Relaxed structures: Pnma SrGd2O4(001) on P-6m2 InSe(0001)

2 cells of SrGd2O4(001) on 5 of InSe(0001), with [010] along [1-100]; the film is strained by +1.1% and +0.1% in the plane and −0.1% along its normal. The learned potential PET-MAD placed the film on the substrate, for up to three pairs of terminations. DFT then relaxed up to 6 Å on each side of the interface, with the rest of the substrate held and the rest of the film rigid, and the same atoms of each slab alone.

The interface (32 Gd, 40 In, 64 O, 40 Se and 16 Sr atoms), relaxed in r2SCAN+rVV10:
192
Lattice="0 6.9732 0 -10.0649 -3.4866 0 0 0 69.12" pbc="T T F"
Se -10.06 -3.48 6.844
Se -8.047 0.007 6.844
Se -4.021 0.007 6.844
Se -6.034 3.493 6.844
Se -2.008 3.493 6.844
In -10.06 -1.156 8.115
In -6.034 -1.156 8.115
In -8.047 2.331 8.115
In -4.021 2.331 8.115
In -2.008 5.817 8.115
In -6.039 -1.162 10.905
In -8.052 2.324 10.905
In -4.026 2.324 10.905
In 0 2.324 10.905
In -2.013 5.811 10.905
Se -8.052 0 12.172
Se -4.026 0 12.172
Se 0 0 12.172
Se -6.039 3.487 12.172
Se -2.013 3.487 12.172
Se -8.052 -2.324 15.294
Se -6.039 1.162 15.294
Se -2.013 1.162 15.294
Se -4.026 4.649 15.294
Se 0 4.649 15.294
In -8.052 0 16.562
In -4.026 0 16.562
In 0 0 16.562
In -6.039 3.487 16.562
In -2.013 3.487 16.562
In -8.052 0 19.35
In -4.026 0 19.35
In 0 0 19.35
In -6.039 3.487 19.35
In -2.013 3.487 19.35
Se -8.052 -2.324 20.618
Se -6.039 1.162 20.618
Se -2.013 1.162 20.618
Se -4.026 4.649 20.618
Se 0 4.649 20.618
Se -8.052 0 23.74
Se -4.026 0 23.74
Se 0 0 23.74
Se -6.039 3.487 23.74
Se -2.013 3.487 23.74
In -6.039 -1.162 25.007
In -8.052 2.324 25.007
In -4.026 2.324 25.007
In 0 2.324 25.007
In -2.013 5.811 25.007
In -6.039 -1.162 27.795
In -8.052 2.324 27.795
In -4.026 2.324 27.795
In 0 2.324 27.795
In -2.013 5.811 27.795
Se -8.052 0 29.063
Se -4.026 0 29.063
Se 0 0 29.063
Se -6.039 3.487 29.063
Se -2.013 3.487 29.063
Se -8.052 -2.324 32.185
Se -6.039 1.162 32.185
Se -2.013 1.162 32.185
Se -4.026 4.649 32.185
Se 0 4.649 32.185
In -4.029 0 33.434
In -6.031 3.48 33.418
In -2.018 3.487 33.444
In -8.053 0.002 33.47
In -10.06 3.487 33.472
In -3.992 -0.012 36.217
In -6.043 3.496 36.18
In -1.988 3.481 36.218
In -8.082 -0.036 36.27
In -10.032 3.442 36.276
Se -7.991 -2.355 37.512
Se -6.023 1.153 37.491
Se -2.007 1.162 37.486
Se -4.03 4.633 37.505
Se -0.017 4.618 37.514
O -8.883 -0.819 39.855
O -8.867 2.673 39.852
O -1.913 4.381 40.434
Sr -6.644 -0.83 40.582
O -1.891 0.889 40.605
Sr -6.639 2.642 40.59
Gd -9.764 -2.567 40.882
Gd -9.795 0.923 40.851
Gd -3.14 -0.856 40.964
Gd -3.132 2.641 40.969
O -4.793 0.895 41.096
O -4.817 4.381 41.124
O -7.662 -2.573 42.109
O -7.643 0.907 42.105
O -0.272 2.672 42.516
O -0.268 6.117 42.518
O -3.356 -0.851 43.127
O -3.355 2.649 43.128
Gd -4.931 0.899 43.519
Gd -4.936 4.387 43.52
Gd -8.347 -0.832 43.608
Gd -8.346 2.646 43.609
Sr -1.532 0.905 43.937
Sr -1.532 4.393 43.969
O -6.174 -0.839 44.364
O -6.173 2.642 44.361
O -8.927 -2.581 44.839
O -8.916 0.907 44.85
O -3.971 0.902 45.581
O -3.971 4.389 45.581
O -1.213 2.633 46.024
O -1.213 6.12 46.024
Sr -6.608 0.915 46.382
Sr -6.608 4.402 46.382
Gd -9.936 -2.635 46.839
Gd -3.349 -0.848 46.828
Gd -9.936 0.851 46.839
Gd -3.349 2.639 46.828
O -8.417 -0.823 47.225
O -8.417 2.663 47.225
O -5.381 -0.888 47.943
O -5.381 2.599 47.943
O -2.827 0.94 48.405
O -2.827 4.427 48.405
O -9.857 -2.614 49.122
O -9.857 0.872 49.122
Gd -8.336 -0.806 49.509
Gd -4.857 0.895 49.519
Gd -8.336 2.681 49.509
Gd -4.857 4.382 49.519
Sr -1.6 2.625 49.966
Sr -1.6 6.112 49.966
O -6.995 0.902 50.322
O -6.995 4.389 50.322
O -4.237 -0.853 50.768
O -4.237 2.633 50.768
O -9.271 -0.852 51.563
O -9.271 2.634 51.563
O -1.963 0.903 52.011
O -1.963 4.389 52.011
Sr -6.631 -0.862 52.365
Sr -6.631 2.624 52.365
Gd -9.89 -2.591 52.812
Gd -3.303 -0.804 52.822
Gd -9.89 0.896 52.812
Gd -3.303 2.683 52.822
O -4.824 0.873 53.21
O -4.824 4.359 53.21
O -7.86 -2.547 53.926
O -7.86 0.939 53.926
O -0.346 2.596 54.388
O -0.346 6.083 54.388
O -3.383 -0.823 55.106
O -3.383 2.664 55.106
Gd -8.381 -0.847 55.502
Gd -4.902 0.855 55.493
Gd -8.381 2.639 55.502
Gd -4.902 4.342 55.493
Sr -1.573 0.911 55.951
Sr -1.573 4.398 55.951
O -6.245 -0.853 56.308
O -6.245 2.634 56.308
O -9.007 -2.584 56.749
O -9.007 0.903 56.749
O -3.971 0.902 57.549
O -3.971 4.389 57.549
O -1.157 2.645 57.98
O -1.157 6.131 57.98
Sr -6.532 0.91 58.408
Sr -6.532 4.397 58.408
Gd -3.339 -0.841 58.737
Gd -3.339 2.646 58.737
Gd -9.954 -2.588 58.785
Gd -9.954 0.898 58.785
O -8.421 -0.84 59.169
O -8.421 2.646 59.169
O -5.302 -0.839 59.809
O -5.302 2.647 59.809
O -2.642 0.903 60.186
O -2.642 4.389 60.186
O -9.817 -2.587 61.201
O -9.817 0.9 61.201
Gd -8.131 -0.836 61.295
Gd -8.131 2.65 61.295
Gd -4.73 0.904 61.491
Gd -4.73 4.391 61.491
Sr -1.615 2.645 61.656
Sr -1.615 6.131 61.656
O -6.941 0.906 61.76
O -6.941 4.393 61.76
O -3.822 -0.839 62.412
O -3.822 2.647 62.412

The strained slab of Pnma SrGd2O4(001) alone (32 Gd, 64 O and 16 Sr atoms), relaxed in r2SCAN+rVV10:
112
Lattice="0 6.9732 0 -10.0649 -3.4866 0 0 0 35.84" pbc="T T F"
O -8.735 -0.868 6.609
O -8.735 2.619 6.609
O -1.816 0.876 7.155
O -1.816 4.362 7.155
Sr -6.551 -0.868 7.377
Sr -6.551 2.618 7.377
Gd -9.687 -2.611 7.531
Gd -9.687 0.875 7.531
Gd -3.001 -0.868 7.714
Gd -3.001 2.619 7.714
O -4.702 0.875 7.816
O -4.702 4.362 7.816
O -7.561 -2.611 8.864
O -7.561 0.875 8.864
O -0.227 2.619 9.224
O -0.227 6.106 9.224
O -3.284 -0.868 9.873
O -3.284 2.618 9.873
Gd -4.866 0.874 10.25
Gd -4.866 4.361 10.25
Gd -8.298 -0.868 10.326
Gd -8.298 2.619 10.326
Sr -1.455 0.879 10.689
Sr -1.455 4.366 10.689
O -6.115 -0.869 11.091
O -6.115 2.618 11.091
O -8.876 -2.611 11.569
O -8.876 0.876 11.569
O -3.91 0.874 12.31
O -3.91 4.36 12.31
O -1.151 2.604 12.753
O -1.151 6.091 12.753
Sr -6.546 0.887 13.111
Sr -6.546 4.373 13.111
Gd -9.875 -2.664 13.568
Gd -3.288 -0.876 13.557
Gd -9.875 0.823 13.568
Gd -3.288 2.61 13.557
O -8.355 -0.852 13.954
O -8.355 2.635 13.954
O -5.32 -0.916 14.672
O -5.32 2.57 14.672
O -2.766 0.911 15.134
O -2.766 4.398 15.134
O -9.795 -2.643 15.851
O -9.795 0.844 15.851
Gd -8.274 -0.834 16.239
Gd -4.796 0.867 16.248
Gd -8.274 2.652 16.239
Gd -4.796 4.354 16.248
Sr -1.538 2.597 16.695
Sr -1.538 6.083 16.695
O -6.934 0.873 17.051
O -6.934 4.36 17.051
O -4.176 -0.882 17.497
O -4.176 2.605 17.497
O -9.21 -0.881 18.293
O -9.21 2.606 18.293
O -1.902 0.874 18.741
O -1.902 4.361 18.741
Sr -6.57 -0.891 19.095
Sr -6.57 2.596 19.095
Gd -9.829 -2.619 19.541
Gd -9.829 0.867 19.541
Gd -3.242 -0.832 19.552
Gd -3.242 2.654 19.552
O -4.763 0.844 19.939
O -4.763 4.331 19.939
O -7.798 -2.576 20.656
O -7.798 0.911 20.656
O -0.285 2.568 21.117
O -0.285 6.054 21.117
O -3.322 -0.851 21.835
O -3.322 2.635 21.835
Gd -8.319 -0.876 22.232
Gd -4.841 0.827 22.223
Gd -8.319 2.611 22.232
Gd -4.841 4.313 22.223
Sr -1.512 0.883 22.68
Sr -1.512 4.369 22.68
O -6.183 -0.882 23.037
O -6.183 2.605 23.037
O -8.945 -2.613 23.478
O -8.945 0.874 23.478
O -3.91 0.874 24.278
O -3.91 4.36 24.278
O -1.096 2.616 24.71
O -1.096 6.103 24.71
Sr -6.47 0.882 25.137
Sr -6.47 4.368 25.137
Gd -9.892 -2.617 25.515
Gd -3.278 -0.869 25.466
Gd -9.892 0.87 25.515
Gd -3.278 2.617 25.466
O -8.36 -0.869 25.898
O -8.36 2.618 25.898
O -5.241 -0.868 26.538
O -5.241 2.619 26.538
O -2.581 0.874 26.915
O -2.581 4.361 26.915
O -9.756 -2.616 27.93
O -9.756 0.871 27.93
Gd -8.069 -0.865 28.024
Gd -8.069 2.622 28.024
Gd -4.668 0.876 28.22
Gd -4.668 4.362 28.22
Sr -1.554 2.616 28.386
Sr -1.554 6.103 28.386
O -6.88 0.878 28.489
O -6.88 4.364 28.489
O -3.76 -0.868 29.142
O -3.76 2.619 29.142
